Relaxed structures: amorphous SiO2/HfO2 with an oxide layer of 75% Sm and 25% Dy

Each slab has the added oxide between SiO2 below and HfO2 above. Learned potentials melted, quenched and relaxed it. DFT then relaxed only its middle, for up to 12 steps.

A slab (Dy2Hf24O108Si24Sm6), relaxed in r2SCAN:
164
Lattice="10.5 0 0 0 10.5 0 0 0 29" pbc="T T F"
O 3.771 7.743 5.162
O 9.585 5.311 5.265
O 9.933 0.17 5.44
O 9.465 2.635 5.388
O 1.26 6.575 5.439
O 5.697 9.625 5.442
O 1.648 9.165 5.539
O 7.476 1.032 5.802
O 9.752 8.157 5.818
O 6.062 6.858 5.933
Si 2.315 7.725 5.858
Si 5.131 8.196 5.949
Si 10.224 6.617 6.003
O 4.958 1.707 6.139
Si 9.016 1.282 6.156
Si 9.757 3.975 6.193
Si 0.182 9.459 6.155
Si 6.038 0.501 6.265
O 5.662 4.224 6.507
O 0.708 3.971 6.91
Si 4.71 3.021 7.077
O 3.136 3.356 7.105
Si 5.891 5.716 7.107
O 8.655 4.036 7.382
O 2.402 7.455 7.468
O 4.741 8.423 7.519
O 9.818 6.382 7.575
O 0.458 9.829 7.731
O 6.136 0.165 7.825
O 9.345 1.273 7.777
Si 1.774 3.389 7.975
O 4.539 5.926 7.998
O 7.151 5.95 8.096
Si 8.667 5.42 8.216
Si 3.788 7.325 8.275
O 1.317 1.88 8.406
Si 0.189 0.711 8.565
O 5.104 2.772 8.621
O 2.073 4.44 9.172
Si 6.302 10.36 9.418
O 7.837 9.881 9.576
O 9.079 5.356 9.791
O 3.661 7.498 9.878
O 10.311 0.14 10.025
O 9.557 7.993 10.123
O 5.343 9.303 10.135
Si 5.096 2.489 10.167
O 6.03 1.193 10.316
Si 9.155 9.535 10.404
O 0.897 6.251 10.648
O 3.546 2.334 10.671
Si 1.861 4.995 10.663
Si 9.8 6.518 10.726
O 5.733 3.789 10.888
Si 4.604 8.188 11.09
O 1.202 3.643 11.405
O 3.098 5.307 11.667
Si 2.385 2.472 11.791
O 5.748 7.266 11.781
O 8.933 9.58 12.007
O 1.603 1.158 12.054
O 8.823 1.731 12.107
O 9.342 6.23 12.228
O 3.65 8.787 12.272
Si 6.142 3.774 12.446
Dy 9.561 3.617 12.555
O 7.565 4.423 12.72
O 5.965 2.257 12.909
Si 8.915 0.401 12.976
O 3.062 3.141 13.137
Si 3.502 4.72 13.136
O 5.125 4.79 13.273
Sm 7.291 6.708 13.255
Sm 2.069 10.005 13.393
O 10.221 0.298 13.941
O 7.615 0.157 13.971
Hf 5.803 1.033 14.393
O 2.905 5.465 14.421
O 3.948 0.391 14.48
O 9.58 3.022 14.606
O 1.987 8.2 14.745
O 6.304 8.287 14.663
O 9.227 7.993 14.944
Sm 4.194 7.699 15.137
O 6.932 5.318 15.438
O 5.158 2.609 15.453
O 1.673 0.435 15.703
Hf 10.419 1.475 15.673
O 0.332 5.654 15.707
Hf 7.833 9.189 15.693
O 1.62 2.986 15.77
Hf 0.499 7.631 15.82
Hf 3.183 1.705 16.006
O 6.176 0.136 16.311
Sm 8.938 4.515 16.259
Hf 2.224 4.886 16.377
O 8.891 0.328 16.465
Hf 5.599 4.327 16.492
O 4.271 5.933 16.557
O 3.606 3.458 17.212
O 1.957 6.743 17.234
O 9.843 2.629 17.316
O 7.614 8.163 17.345
O 4.431 8.806 17.253
O 7.146 3.506 17.495
Si 5.183 10.219 17.573
O 4.123 0.975 17.739
O 0.159 8.336 17.718
Dy 7.933 1.419 18.27
O 1.297 4.559 18.343
O 9.225 5.372 18.419
O 0.812 0.741 18.619
Sm 4.043 6.966 18.688
O 5.105 4.8 18.761
Hf 0.469 6.436 18.767
O 6.243 10.163 18.802
Hf 0.494 2.728 19.019
Hf 4.207 2.973 19.158
Hf 7.553 8.602 19.233
Hf 0.215 9.551 19.34
O 8.892 10.184 19.341
Sm 7.315 4.747 19.49
O 5.963 2.335 19.72
O 6.082 7.265 19.728
O 2.396 2.426 19.785
O 9.178 2.477 19.793
O 2.038 7.374 19.762
O 9.416 7.619 19.798
O 0.559 3.578 21.392
O 4.064 3.577 21.386
O 7.563 3.578 21.389
O 0.564 8.829 21.402
O 4.066 8.83 21.402
O 7.567 8.832 21.403
O 4.064 1.05 21.588
O 0.563 1.051 21.589
O 7.563 1.051 21.596
O 0.565 6.303 21.59
O 4.065 6.303 21.585
O 7.564 6.306 21.59
Hf 2.313 2.167 21.872
Hf 5.813 2.166 21.874
Hf 9.313 2.169 21.878
Hf 2.315 7.42 21.883
Hf 5.814 7.421 21.882
Hf 9.315 7.421 21.884
Hf 0.563 4.832 22.976
Hf 4.064 4.83 22.971
Hf 7.562 4.83 22.974
Hf 0.563 10.085 22.985
Hf 4.063 10.085 22.985
Hf 7.564 10.083 22.989
O 2.315 3.539 23.341
O 5.812 3.536 23.343
O 9.31 3.538 23.349
O 2.313 0.734 23.407
O 5.81 0.732 23.41
O 9.315 0.734 23.41
O 2.315 5.979 23.404
O 5.811 5.978 23.403
O 9.313 5.979 23.404
O 2.313 8.791 23.356
O 5.815 8.788 23.358
O 9.316 8.791 23.359

A slab (Dy2Hf24O108Si24Sm6), relaxed in r2SCAN:
164
Lattice="10.5 0 0 0 10.5 0 0 0 29" pbc="T T F"
O 0.125 0.099 5.055
O 0.422 7.996 5.112
O 2.744 9.601 5.261
O 8.546 9.056 5.358
O 8.246 1.367 5.479
Si 1.164 9.407 5.52
O 8.871 6.288 5.622
O 7.656 3.997 5.663
Si 9.131 0.048 5.761
Si 9.46 7.758 5.842
O 4.395 0.877 6.211
O 6.388 6.367 6.198
O 4.925 8.612 6.276
Si 7.702 5.45 6.398
Si 3.871 9.848 6.446
Si 7.792 2.586 6.469
O 3.899 6.18 6.919
O 3.931 3.467 7.023
Si 5.206 7.167 6.959
O 6.352 2.299 7.122
O 1.158 9.436 7.132
Si 4.771 2.083 7.254
O 9.299 10.493 7.391
O 9.624 7.905 7.478
O 8.867 2.793 7.68
Si 3.706 4.853 7.854
Si 10.282 9.322 7.938
O 7.91 5.144 8.003
O 3.472 9.816 8.034
O 5.641 7.363 8.524
O 2.251 5.004 8.553
O 4.45 1.598 8.768
Si 8.786 3.986 8.791
O 4.852 4.908 9.031
O 10.237 4.62 9.061
Si 4.213 0.083 9.282
O 10.306 9.43 9.529
O 5.625 9.845 9.537
Si 1.157 4.924 9.705
Si 5.168 6.362 9.711
O 7.972 0.288 10.037
O 10.46 1.437 10.046
O 8.128 3.639 10.221
O 3.756 6.958 10.207
Si 9.553 0.077 10.394
O 1.261 6.241 10.611
O 1.465 3.637 10.714
Si 6.711 10.035 10.719
O 3.552 0.308 10.773
O 6.177 6.274 10.982
Si 0.558 2.372 11.204
Si 2.657 6.698 11.362
O 7.172 8.622 11.359
Si 8.363 3.666 11.836
O 5.926 0.317 11.92
O 9.572 10.256 11.934
O 2.368 8.153 11.979
O 9.777 2.832 12.116
Si 6.351 7.445 12.114
Si 4.356 0.677 12.171
O 1.507 1.767 12.364
O 8.752 5.17 12.368
O 3.065 5.537 12.389
O 7.22 3.007 12.708
O 4.343 2.169 12.793
O 4.98 7.868 12.813
Dy 2.727 3.55 13.015
Si 2.665 8.877 13.367
O 3.666 10.219 13.363
O 7.174 6.914 13.497
Sm 10.423 0.65 13.625
Si 8.44 5.89 13.797
O 1.221 9.422 13.843
O 9.759 6.486 14.51
O 3.011 7.93 14.645
Sm 6.321 3.161 14.692
O 7.882 4.841 14.93
Sm 5.045 7.117 14.953
O 2.189 3.6 15.17
O 10.132 2.321 15.31
O 4.592 4.783 15.353
Dy 0.673 8.029 15.53
O 9.466 9.929 15.474
O 4.372 2.284 15.827
Sm 10.107 4.5 15.948
O 5.529 9.099 15.889
Sm 3.899 0.054 15.955
Si 3.561 3.694 16.045
O 7.477 2.052 16.284
O 1.265 6.005 16.333
Hf 9.289 1.021 16.501
O 1.917 9.618 16.471
O 3.213 3.848 17.692
O 5.612 7.063 17.814
Sm 6.774 9.134 17.77
O 5.572 0.681 17.913
O 0.294 0.875 17.94
O 8.557 4.303 17.911
O 8.258 7.357 18.046
O 0.41 7.808 17.965
O 0.649 4.048 18.089
O 5.907 4.02 18.061
O 8.216 0.522 18.181
O 2.946 0.683 18.193
O 2.945 7.649 18.196
Hf 6.851 2.217 18.31
Hf 1.61 6.052 18.268
Hf 1.746 9.364 18.424
Hf 7.019 5.732 18.476
Hf 1.669 2.346 18.55
Hf 4.408 0.487 19.623
Hf 4.432 4.045 19.592
Hf 9.653 4.133 19.631
Hf 4.412 7.441 19.569
Hf 9.519 7.7 19.587
O 5.43 9.189 19.574
Hf 9.54 0.575 19.718
O 0.197 5.944 19.726
O 0.247 9.46 19.817
O 5.465 2.271 19.881
O 3.002 5.669 19.89
O 0.256 2.347 19.983
O 8.191 2.412 19.962
O 5.565 5.741 19.968
O 2.948 2.481 20.071
O 8.222 5.775 20.119
O 8.255 9.314 20.106
O 2.985 9.389 20.1
O 4.116 0.582 21.733
O 9.368 0.584 21.744
O 4.116 4.089 21.738
O 9.367 4.086 21.745
O 4.115 7.582 21.735
O 9.368 7.58 21.744
O 1.589 0.582 21.93
O 6.84 0.583 21.934
O 1.586 4.086 21.925
O 6.841 4.084 21.935
O 1.586 7.58 21.931
O 6.84 7.584 21.937
Hf 2.705 2.335 22.212
Hf 7.958 2.333 22.225
Hf 2.706 5.833 22.217
Hf 7.958 5.835 22.228
Hf 2.704 9.331 22.214
Hf 7.956 9.334 22.227
Hf 0.123 0.582 23.325
Hf 5.366 0.582 23.319
Hf 0.124 4.083 23.326
Hf 5.37 4.084 23.322
Hf 0.121 7.581 23.329
Hf 5.365 7.583 23.323
O 1.27 2.336 23.742
O 4.073 2.334 23.687
O 6.514 2.333 23.746
O 9.328 2.333 23.699
O 1.27 5.829 23.749
O 4.072 5.842 23.696
O 9.325 5.839 23.705
O 1.271 9.33 23.748
O 4.073 9.335 23.688
O 9.329 9.335 23.698
O 6.514 5.832 23.75
O 6.515 9.334 23.75

A slab (Dy2Hf24O108Si24Sm6), relaxed in r2SCAN:
164
Lattice="10.5 0 0 0 10.5 0 0 0 29" pbc="T T F"
O 7.008 1.477 5.12
O 7.602 4.289 5.153
O 7.91 9.407 5.206
O 3.692 1.853 5.321
O 3.615 4.779 5.421
O 8.846 6.849 5.379
O 2.352 7.379 5.496
O 5.194 10.15 5.524
O 0.074 8.82 5.729
O 2.514 9.981 5.822
Si 6.789 10.482 5.765
Si 7.038 2.917 5.89
Si 9.007 8.393 5.931
Si 7.943 5.652 6.026
Si 3.836 0.393 6.074
Si 3.943 3.288 6.075
Si 2.973 6.073 6.243
Si 1.629 8.667 6.217
O 6.534 6.389 6.338
O 5.534 3.272 6.431
O 1.665 5.462 6.995
O 8.116 2.613 7.056
O 4.109 6.675 7.249
O 2.869 3.189 7.305
O 8.678 5.124 7.39
O 6.96 10.434 7.385
O 8.649 8.45 7.53
O 0.127 3.354 7.608
O 3.984 0.674 7.68
Si 5.672 6.67 7.669
Si 1.584 4.051 7.773
O 1.655 8.47 7.843
Si 9.042 3.619 7.904
Si 7.398 9.168 8.306
O 6.181 8.06 8.365
O 5.913 5.393 8.637
Si 4.048 0.297 9.264
O 1.758 4.219 9.394
Si 1.839 8.633 9.423
O 8.807 3.807 9.548
O 2.792 9.895 9.62
O 7.861 9.431 9.798
O 5.419 10.174 9.828
O 2.681 7.371 9.954
O 3.799 1.601 10.164
O 5.574 3.464 10.223
Si 5.735 5.051 10.16
O 0.472 8.835 10.278
Si 6.671 9.843 10.842
O 4.563 5.874 10.87
Si 1.89 4.109 10.999
Si 8.426 4.464 11.008
O 7.096 5.457 10.957
Si 4.5 2.648 11.129
Si 3.138 6.621 11.287
O 7.25 0.749 11.365
O 3.335 3.637 11.534
O 0.813 3.053 11.631
O 1.899 5.608 11.627
O 1.167 0.322 11.71
Si 0.398 9.387 11.831
O 7.908 3.198 11.947
O 6.351 8.767 11.936
O 9.409 5.213 12.037
Si 6.984 1.919 12.382
O 5.378 2.175 12.409
Si 1.157 1.691 12.547
O 3.699 7.388 12.537
O 9.465 9.571 12.609
O 1.133 8.303 12.782
Sm 5.927 6.887 13.031
O 2.44 1.986 13.41
O 10.33 1.616 13.499
O 7.534 1.615 13.838
Sm 9.467 3.656 13.814
Dy 9.863 7.349 13.886
Hf 9.078 0.14 14.403
Sm 2.901 8.372 14.411
O 5.772 4.954 14.463
O 7.587 7.235 14.583
O 5.017 7.77 14.91
O 9.798 5.542 15.114
O 3.065 5.2 15.23
O 9.611 8.956 15.221
O 1.972 10.209 15.176
O 7.351 10.163 15.429
Si 4.569 4.565 15.489
O 1.207 7.333 15.491
Sm 2.333 1.889 15.578
O 4.413 2.933 15.645
O 8.207 3.28 15.635
Sm 6.277 1.585 16.015
O 0.609 3.539 16.031
Dy 7.637 5.516 16.013
Hf 6.411 8.55 16.021
O 4.78 10.229 16.041
O 10.046 0.972 16.087
Hf 1.349 5.486 16.308
Sm 0.635 9.427 16.692
O 5.216 5.082 16.932
Hf 9.48 2.691 17.145
O 7.628 7.385 17.321
O 2.356 0.752 17.688
O 7.911 1.517 17.654
O 2.663 8.367 17.654
O 2.621 4.496 17.754
O 8.685 4.498 17.831
Hf 4.076 9.97 17.861
O 5.569 8.601 18.055
O 5.366 0.872 18.429
O 0.844 6.223 18.401
Hf 4.485 4.732 18.802
O 0.47 2.608 18.864
O 5.914 3.383 19.066
O 0.538 9.573 19.108
Hf 7.069 7.835 19.222
Hf 1.828 7.803 19.302
Hf 1.493 0.77 19.435
Hf 7.028 1.195 19.384
Hf 1.493 4.313 19.386
Hf 7.518 4.594 19.438
O 5.915 6.047 19.354
O 7.772 9.789 19.716
O 3.067 3.135 19.862
O 3.058 6.182 19.859
O 8.409 6.399 19.921
O 3.051 9.867 19.871
O 8.317 2.775 19.967
O 1.824 1.078 21.515
O 7.073 1.061 21.514
O 1.824 4.572 21.508
O 7.074 4.562 21.509
O 1.823 8.08 21.511
O 7.073 8.064 21.512
O 4.353 1.069 21.707
O 9.603 1.071 21.71
O 4.353 4.569 21.704
O 9.603 4.569 21.71
O 4.353 8.072 21.706
O 9.601 8.074 21.711
Hf 3.238 2.819 21.993
Hf 8.489 2.818 21.995
Hf 3.241 6.321 21.989
Hf 8.491 6.318 21.995
Hf 3.236 9.821 21.997
Hf 8.487 9.821 21.998
Hf 0.574 1.074 23.101
Hf 5.822 1.064 23.098
Hf 0.578 4.571 23.096
Hf 5.826 4.564 23.094
Hf 0.576 8.074 23.098
Hf 5.824 8.064 23.097
O 1.871 2.827 23.47
O 4.677 2.817 23.521
O 7.118 2.812 23.467
O 9.928 2.823 23.526
O 1.874 6.324 23.462
O 4.68 6.317 23.518
O 7.123 6.308 23.467
O 9.933 6.323 23.521
O 1.869 9.825 23.471
O 4.676 9.817 23.525
O 7.118 9.809 23.473
O 9.926 9.826 23.527

A slab (Dy2Hf24O108Si24Sm6), relaxed in r2SCAN:
164
Lattice="10.5 0 0 0 10.5 0 0 0 29" pbc="T T F"
O 0.666 5.363 5.013
O 9.705 2.914 5.095
O 2.442 7.147 5.383
O 10.183 0.298 5.522
O 4.953 0.424 5.454
O 7.594 1.298 5.533
O 0.193 8.203 5.619
O 2.316 9.972 5.62
Si 10.303 4.247 5.829
Si 0.956 6.766 5.836
Si 9.18 1.547 5.872
O 4.221 5.457 5.861
O 5.508 2.968 5.989
Si 6.073 1.426 6.136
O 6.653 5.391 6.127
O 4.506 8.368 6.082
Si 0.749 9.684 6.085
Si 3.874 9.891 6.156
O 9.153 5.271 6.287
Si 3.725 6.947 6.319
Si 5.353 4.503 6.506
O 0.578 3.699 7.15
Si 7.882 5.614 7.132
O 0.909 6.389 7.436
O 9.308 1.839 7.47
O 6.154 0.969 7.701
O 0.769 9.697 7.718
O 3.804 10.355 7.721
O 7.91 7.113 7.782
O 3.369 6.848 7.915
O 5.13 4.514 8.127
Si 10.492 2.656 8.245
O 7.689 4.542 8.353
O 1.204 1.643 8.623
Si 2.011 6.292 8.621
Si 4.909 0.551 8.67
Si 0.829 0.113 9.06
O 4.348 2.049 9.176
O 1.908 4.836 9.33
Si 8.132 7.495 9.313
Si 4.882 3.563 9.45
O 7.734 9.03 9.506
O 10.183 3.526 9.577
O 9.691 7.367 9.699
O 9.903 0.078 9.838
O 1.715 7.372 9.752
O 5.265 10.197 9.949
Si 7.548 4.693 10.029
O 6.324 3.59 10.188
O 7.339 6.372 10.211
O 1.962 10.256 10.168
Si 0.851 4.272 10.478
Si 8.599 9.941 10.583
O 3.975 4.085 10.711
Si 0.423 7.195 10.698
O 7.551 0.629 11.003
O 0.357 5.663 11.249
Si 6.021 0.055 11.351
O 8.308 4.284 11.369
Si 2.141 9.353 11.513
O 3.491 8.608 11.63
O 1.365 3.328 11.65
O 0.826 8.36 11.759
O 8.913 8.976 11.798
O 5.318 1.318 12.058
Sm 3.115 2.01 12.215
Si 4.255 4.818 12.207
O 5.663 5.584 12.309
O 6.121 9.276 12.3
O 2.919 5.599 12.609
Sm 6.777 3.196 12.715
Dy 7.452 7.307 12.785
O 1.952 10.448 12.774
O 4.438 3.537 13.218
O 9.424 6.757 13.463
Sm 3.77 7.508 13.551
Sm 0.737 5.337 13.789
Dy 10.156 8.78 13.819
O 8.017 9.038 14.182
O 4.065 9.791 14.239
O 1.497 7.332 14.276
Si 2.636 0.009 14.41
O 5.861 7.535 14.361
Hf 6.215 9.739 14.432
O 2.84 1.616 14.507
O 7.702 3.898 14.559
O 6.522 1.055 15.145
O 1.6 9.73 15.316
O 1.826 4.515 15.57
O 3.618 7.445 15.897
O 9.902 8.611 16.025
Sm 3.582 3.283 16.116
O 7.744 6.44 16.173
Hf 7.338 4.431 16.331
O 5.419 5.014 16.29
Hf 1.664 7.637 16.336
O 10.356 6.233 16.399
Hf 5.503 7.135 16.402
O 6.067 9.236 16.419
Si 9.115 7.288 16.557
Hf 6.606 0.582 17.163
O 8.773 3.571 17.496
O 5.498 2.311 17.6
O 8.452 0.404 17.672
O 2.208 2.88 17.835
Sm 0.742 4.59 17.789
O 2.14 6.397 17.961
O 8.721 7.901 18.013
O 1.272 8.784 17.956
O 5.338 7.35 18.312
Hf 9.994 9.758 18.301
O 5.8 0.035 18.973
O 0.387 0.748 19.04
O 7.876 5.277 19.315
Hf 8.579 3.458 19.489
O 0.037 6.104 19.517
O 3.379 0.715 19.596
Hf 1.86 1.926 19.637
Hf 4.98 1.947 19.639
Hf 1.568 7.494 19.564
Hf 5.25 8.717 19.634
Hf 8.701 6.964 19.799
O 0.033 3.329 19.998
O 6.832 2.851 20.13
O 10.283 8.616 20.079
O 3.517 3.228 20.18
O 7.099 8.326 20.229
O 3.338 8.354 20.169
O 1.681 1.944 21.817
O 5.184 1.942 21.812
O 8.682 1.946 21.811
O 1.69 7.195 21.799
O 5.184 7.193 21.81
O 8.683 7.196 21.802
O 1.689 4.47 22.001
O 5.187 4.47 22.002
O 8.687 4.473 22
O 1.687 9.725 21.996
O 5.188 9.721 22.008
O 8.685 9.723 22.003
Hf 3.437 3.354 22.296
Hf 6.937 3.356 22.291
Hf 10.435 3.358 22.296
Hf 3.436 8.607 22.288
Hf 6.937 8.608 22.293
Hf 10.436 8.61 22.282
Hf 1.686 0.69 23.397
Hf 5.187 0.693 23.397
Hf 8.687 0.694 23.395
Hf 1.689 5.947 23.385
Hf 5.188 5.94 23.392
Hf 8.688 5.946 23.388
O 3.436 1.986 23.771
O 6.934 1.987 23.766
O 10.43 1.99 23.773
O 3.439 4.796 23.817
O 6.938 4.794 23.816
O 10.438 4.801 23.815
O 3.431 7.239 23.762
O 6.94 7.236 23.765
O 10.438 7.241 23.752
O 3.433 10.044 23.816
O 6.939 10.044 23.824
O 10.439 10.046 23.813

A slab (Dy2Hf24O108Si24Sm6), relaxed in r2SCAN:
164
Lattice="10.5 0 0 0 10.5 0 0 0 30" pbc="T T F"
O 6.724 8.22 5.434
O 9.567 7.525 5.456
O 1.742 6.793 5.912
O 4.538 7.1 5.955
Si 8.147 7.855 6.224
Si 0.199 6.823 6.434
Si 5.357 8.448 6.373
O 7.968 3.675 6.604
O 10.166 5.298 6.684
Si 3.17 6.574 6.684
O 4.016 9.436 6.715
O 6.979 1.038 6.897
O 5.403 3.307 6.884
O 3.407 5.007 6.935
O 8.493 9.266 7.006
O 7.877 6.436 7.068
Si 6.842 2.643 7.232
Si 8.683 5.002 7.29
O 6.141 8.973 7.73
Si 7.304 10.127 7.717
O 0.11 7.643 7.836
Si 4.506 4.257 7.851
O 3.148 7.397 8.088
Si 3.329 9.028 8.163
O 1.824 9.548 8.413
O 6.963 2.756 8.842
O 5.345 5.358 8.764
O 3.683 3.305 8.862
O 8.854 4.557 8.863
Si 0.592 8.653 9
O 7.638 0.006 9.244
O 9.391 1.949 9.49
O 4.172 9.455 9.479
O 10.077 9.801 9.483
Si 8.338 3.207 9.654
Si 9.042 0.415 9.948
Si 5.362 5.706 10.346
O 1.091 7.895 10.332
Si 3.263 3.667 10.392
O 4.548 7.068 10.63
O 1.997 4.638 10.732
Si 4.46 8.676 10.893
O 1.924 10.322 10.939
O 2.819 2.263 10.994
O 4.564 4.453 11.045
O 6.792 5.993 11.019
O 8.116 3.386 11.246
Si 1.622 8.828 11.534
O 9.024 0.323 11.565
O 5.568 9.398 11.722
Si 2.218 1.085 11.883
O 3.15 8.487 12.002
Si 1.563 4.944 12.282
O 0.764 1.322 12.621
Si 7.342 6.16 12.56
O 1.407 6.516 12.554
O 0.437 9.178 12.636
O 8.824 6.678 12.651
Si 10.092 0.175 12.78
Si 7.609 3.241 12.812
O 0.272 4.102 12.756
O 6.581 2.065 13.001
O 3.279 0.908 13.066
O 7.033 4.702 13.231
O 2.762 4.467 13.337
Dy 5.463 0.31 13.368
O 6.251 7.069 13.498
Sm 3.607 6.646 13.603
O 8.808 3.063 13.971
Dy 10.352 7.446 14.07
O 9.372 0.113 14.169
Si 10.213 3.858 14.262
Sm 2.845 2.522 14.735
O 2.076 7.513 14.838
Si 6.75 7.927 14.848
O 6.123 9.364 14.85
O 8.34 7.809 15.046
O 10.145 5.282 15.076
O 4.538 1.029 15.24
O 0.539 2.824 15.229
O 4.142 5.667 15.675
Sm 9.318 1.273 16.078
O 6.242 7.058 16.203
Sm 8.549 6.197 16.65
O 3.774 2.973 16.691
Si 5.358 5.743 16.746
Sm 1.935 6.354 16.671
O 10.478 7.449 16.831
O 0.13 10.254 16.754
O 7.142 2.017 16.889
Hf 5.227 1.567 16.952
O 6.621 4.724 16.994
O 4.62 5.739 18.217
Hf 0.159 9.004 18.2
O 2.123 7.748 18.389
O 5.075 0.145 18.483
O 9.143 2.33 18.468
O 8.25 7.448 18.465
Hf 7.336 3.426 18.578
O 8.949 4.879 18.588
O 1.49 5.13 18.647
O 1.538 2.432 18.663
O 5.407 2.755 18.748
O 8.756 10.043 18.703
Sm 3.384 3.743 18.816
O 5.309 8.064 18.808
O 1.866 10.19 18.783
Hf 3.55 9.078 19.128
Hf 0.06 3.646 19.218
Hf 7.072 8.905 19.192
O 10.455 7.509 19.96
Hf 8.904 0.988 20.197
Hf 1.731 1.101 20.233
O 6.883 5.041 20.241
Hf 8.721 6.338 20.154
Hf 5.203 6.437 20.202
Hf 1.699 6.503 20.194
Hf 5.303 1.306 20.272
O 7.24 2.251 20.266
O 3.506 2.212 20.452
O 3.447 7.626 20.525
O 10.489 2.306 20.68
O 3.564 5.131 20.656
O 10.486 5.064 20.726
O 7.06 7.568 20.667
O 0.047 10.282 20.674
O 3.638 10.275 20.712
O 6.963 10.298 20.664
O 1.765 0.928 22.336
O 5.277 0.929 22.333
O 8.77 0.935 22.333
O 1.774 6.177 22.328
O 5.269 6.18 22.33
O 8.769 6.182 22.328
O 1.771 3.648 22.524
O 5.27 3.65 22.52
O 8.77 3.655 22.528
O 1.768 8.9 22.525
O 5.269 8.902 22.53
O 8.769 8.905 22.524
Hf 0.021 4.767 22.811
Hf 3.52 4.766 22.811
Hf 7.019 4.769 22.811
Hf 0.019 10.02 22.817
Hf 3.519 10.014 22.816
Hf 7.019 10.02 22.818
Hf 1.769 2.181 23.919
Hf 5.271 2.183 23.915
Hf 8.77 2.182 23.919
Hf 1.768 7.428 23.914
Hf 5.268 7.429 23.917
Hf 8.768 7.432 23.913
O 0.017 0.887 24.294
O 3.522 0.885 24.285
O 7.024 0.888 24.293
O 0.021 3.33 24.342
O 3.52 3.328 24.341
O 7.017 3.331 24.34
O 0.022 6.136 24.282
O 3.52 6.133 24.286
O 7.018 6.137 24.285
O 0.017 8.577 24.341
O 3.516 8.576 24.344
O 7.019 8.578 24.343

A slab (Dy2Hf24O108Si24Sm6), relaxed in r2SCAN:
164
Lattice="10.5 0 0 0 10.5 0 0 0 29" pbc="T T F"
O 8.241 4.316 5.085
O 5.349 4.508 5.217
O 0.232 5.026 5.204
O 10.277 2.437 5.606
O 2.716 5.594 5.618
O 0.695 7.567 5.675
Si 9.689 3.949 5.79
Si 6.854 4.629 5.9
O 0.072 10.287 5.853
O 8.18 1.117 6.047
Si 1.188 6.043 6.022
O 2.595 9.152 6.033
Si 3.985 4.705 6.143
O 5.634 1.477 6.266
Si 0.996 9.025 6.341
Si 9.772 1.103 6.405
O 3.477 3.138 6.382
O 6.851 6.189 6.409
O 5.046 8.304 6.846
Si 7.044 1.832 6.962
Si 4.295 1.884 7.079
O 6.988 3.467 7.051
Si 3.743 9.258 7.183
Si 5.669 6.847 7.349
O 3.729 0.395 7.396
O 9.613 4.097 7.418
O 4.532 5.652 7.394
O 0.929 5.877 7.633
O 0.747 9.041 7.952
O 9.845 1.242 8.056
O 7.288 1.22 8.458
O 4.702 2.615 8.463
Si 10.188 5.199 8.456
O 3.22 8.6 8.576
O 8.946 6.193 8.741
O 6.398 7.083 8.774
Si 1.695 8.823 9.245
O 2.421 3.63 9.475
Si 10.498 0.882 9.56
Si 7.652 6.513 9.624
Si 3.903 3.044 9.803
O 0.11 4.672 9.892
O 1.311 10.354 9.866
Si 7.579 0.787 9.995
O 9.124 0.33 10.239
O 7.273 5.084 10.284
O 1.651 7.678 10.319
O 0.452 2.175 10.406
O 4.726 4.292 10.41
Si 1.173 3.636 10.541
O 6.701 10.087 10.655
O 3.796 1.855 10.825
O 7.71 7.667 10.764
O 7.161 2.071 10.906
Si 5.979 4.853 11.21
O 4.905 8.537 11.259
Si 6.544 8.626 11.426
Dy 3.253 7.072 11.738
Sm 3.706 10.409 11.678
O 5.461 6.213 11.856
O 1.549 4.104 12.028
Si 6.919 2.409 12.459
O 6.482 3.98 12.513
O 2.458 8.851 12.699
O 6.856 8.51 13.03
O 5.681 1.529 13.089
O 8.293 2.21 13.258
O 3.294 0.746 13.786
O 3.658 6.405 13.827
O 9.716 10.484 13.878
Dy 6.013 6.325 13.973
Si 4.418 1.855 14.127
O 3.87 3.375 14.113
Si 9.305 1.498 14.306
Sm 1.706 4.067 14.317
Sm 1.422 9.823 14.391
O 0.177 2.332 14.578
Sm 8.212 8.843 14.814
O 10.331 8.112 15.08
O 7.777 6.592 15.315
Si 3.59 6.84 15.416
O 5.868 4.794 15.498
O 2.227 7.755 15.502
O 5.005 1.784 15.648
O 5.004 7.618 15.625
O 8.569 1.416 15.748
O 0.506 5.576 15.979
Si 0.757 7.178 15.968
O 3.246 5.424 16.11
O 2.274 2.908 16.204
Hf 4.235 3.685 16.339
O 6.864 9.488 16.445
O 1.223 10.261 16.733
Hf 7.332 5.332 16.813
Sm 0.423 1.874 16.946
Sm 6.699 1.192 16.991
O 6.048 3.519 17.544
O 8.889 4.046 17.552
O 0.687 7.475 17.589
Hf 5.596 8.469 17.652
O 3.805 7.507 17.836
O 8.876 6.578 17.975
O 9.417 0.105 18.057
O 6.374 6.572 18.089
O 4.865 10.367 18.063
Hf 0.075 5.417 18.157
O 3.698 3.568 18.369
Hf 0.524 9.321 18.367
O 0.459 3.433 18.726
O 2.038 1.356 19.167
O 7.265 1.867 19.226
O 1.817 5.5 19.299
O 7.155 8.775 19.253
Hf 8.781 3.35 19.548
Hf 5.505 3.577 19.454
O 2.102 8.982 19.487
Hf 3.558 0 19.564
Hf 7.849 6.788 19.607
Hf 3.213 7.004 19.575
Hf 2.274 3.305 19.662
O 7.175 4.744 19.733
Hf 8.334 10.43 19.682
O 9.723 8.878 20.037
O 4.489 5.295 20.129
O 9.621 5.3 20.06
O 4.51 8.661 20.143
O 9.641 1.648 20.2
O 4.53 1.837 20.154
O 3.224 3.492 21.736
O 8.473 3.486 21.736
O 3.223 6.987 21.735
O 8.473 6.99 21.735
O 3.222 10.486 21.734
O 8.472 10.488 21.737
O 0.503 3.487 21.932
O 5.752 3.487 21.934
O 0.501 6.983 21.933
O 5.752 6.989 21.931
O 0.499 10.486 21.932
O 5.753 10.488 21.933
Hf 4.64 1.737 22.216
Hf 9.888 1.737 22.218
Hf 4.638 5.238 22.219
Hf 9.888 5.235 22.219
Hf 4.638 8.738 22.218
Hf 9.887 8.734 22.218
Hf 1.976 3.486 23.322
Hf 7.226 3.487 23.323
Hf 1.975 6.984 23.322
Hf 7.224 6.987 23.321
Hf 1.974 10.485 23.319
Hf 7.226 10.487 23.323
O 0.831 1.737 23.745
O 3.272 1.738 23.687
O 6.08 1.737 23.747
O 8.523 1.74 23.694
O 0.829 5.235 23.748
O 3.272 5.24 23.694
O 6.079 5.239 23.746
O 8.52 5.238 23.691
O 0.831 8.735 23.742
O 3.273 8.737 23.693
O 6.081 8.74 23.745
O 8.523 8.737 23.694
